Relaxed point defects in Sm6Ni16AlSi6 (Fm-3m)

Each is one defect in a periodic cell, named by the atoms that it adds and removes. Nearby atoms may have rearranged, and its site needn't be the most stable one. Unless it was free, the lattice is the bulk crystal's, which may come from another functional.

One interstitial H atom (Al2HNi32Si12Sm12, net moment 3.2 μB), relaxed in r2SCAN with the lattice free:
59
Lattice="-5.9275 0 5.9275 5.9275 0 5.9275 0 11.8541 0" pbc="T T T"
Ni -1.46 4.422 1.477
Ni -1.46 7.393 1.477
Ni -2.026 2.026 2.042
Ni -2.026 9.788 2.042
Sm 0.023 11.834 2.529
Si 0.023 2.942 2.951
Si -2.941 5.907 2.957
Si 0.023 8.873 2.951
Si -2.941 11.834 2.957
Sm 0.023 5.907 3.396
Ni -3.855 2.026 3.872
Ni -2.026 3.853 3.871
Ni 2.073 3.853 3.871
Ni -2.026 7.961 3.871
Ni 2.073 7.961 3.871
Ni -3.855 9.788 3.872
Ni -1.461 1.459 4.436
Ni 1.507 1.459 4.436
Ni -4.421 4.422 4.437
Ni -4.421 7.393 4.437
Ni -1.461 10.356 4.436
Ni 1.507 10.356 4.436
Sm -5.904 2.516 5.921
Si -2.946 2.942 5.921
Si 2.993 2.942 5.921
Sm 0.023 3.377 5.921
Al -5.904 5.907 5.921
Sm -2.501 5.907 5.921
Sm 2.548 5.907 5.921
Sm 0.023 8.437 5.921
Si -2.946 8.873 5.921
Si 2.993 8.873 5.921
Sm -5.904 9.298 5.921
H -5.904 11.834 5.921
Sm -3.368 11.834 5.921
Al 0.023 11.834 5.921
Sm 3.415 11.834 5.921
Ni -1.461 1.459 7.405
Ni 1.507 1.459 7.405
Ni -4.421 4.422 7.404
Ni -4.421 7.393 7.404
Ni -1.461 10.356 7.405
Ni 1.507 10.356 7.405
Ni -3.855 2.026 7.97
Ni -2.026 3.853 7.97
Ni 2.073 3.853 7.97
Ni -2.026 7.961 7.97
Ni 2.073 7.961 7.97
Ni -3.855 9.788 7.97
Sm 0.023 5.907 8.445
Si 0.023 2.942 8.89
Si -2.941 5.907 8.884
Si 0.023 8.873 8.89
Si -2.941 11.834 8.884
Sm 0.023 11.834 9.312
Ni -2.026 2.026 9.799
Ni -2.026 9.788 9.799
Ni -1.46 4.422 10.365
Ni -1.46 7.393 10.365
